Relaxed surfaces of KPN2 (I-42d)

Miller indices refer to the conventional cell with roughly a = 5.3 Å, c = 7.3 Å. A slab's termination, or an adsorbate's site, needn't be the most stable one. Unless it was free, the lattice is the bulk crystal's, which may come from another functional.

A (110) slab (10 K, 20 N and 10 P atoms), relaxed in r2SCAN+rVV10 with the first 16 atoms held:
40
Lattice="5.1597 0 0 -0.1236 5.1582 0 0 0 33.4877" pbc="T T F"
N 1.418 2.393 13.318
K 2.58 0 13.975
P -0.062 2.579 13.975
N 4.877 4.054 14.632
N 4.939 1.475 15.164
P 0 0 15.821
K 2.518 2.579 15.821
N 1.357 4.972 16.478
N 3.936 4.972 17.01
P 2.58 0 17.667
K -0.062 2.579 17.667
N 2.359 1.475 18.324
N 2.297 4.054 18.856
K 0 0 19.513
P 2.518 2.579 19.513
N 3.998 2.393 20.17
K 2.49 2.528 7.647
N 5.076 1.517 7.703
P 0.086 0.396 8.717
N 1.376 4.878 9.119
N 3.986 4.995 9.704
P 2.591 0.02 10.307
K -0.051 2.763 10.304
N 2.335 1.518 10.893
N 2.338 4.098 11.521
P 2.52 2.592 12.123
K 0.027 0.035 12.185
N 3.992 2.377 12.79
N 1.412 2.377 20.698
K 2.607 0.035 21.302
P -0.059 2.592 21.365
N 4.918 4.098 21.967
N 4.915 1.518 22.595
P 0.011 0.02 23.181
K 2.528 2.763 23.183
N 1.406 4.995 23.784
N 3.956 4.878 24.368
P 2.666 0.396 24.771
N 2.496 1.517 25.785
K 5.07 2.528 25.841
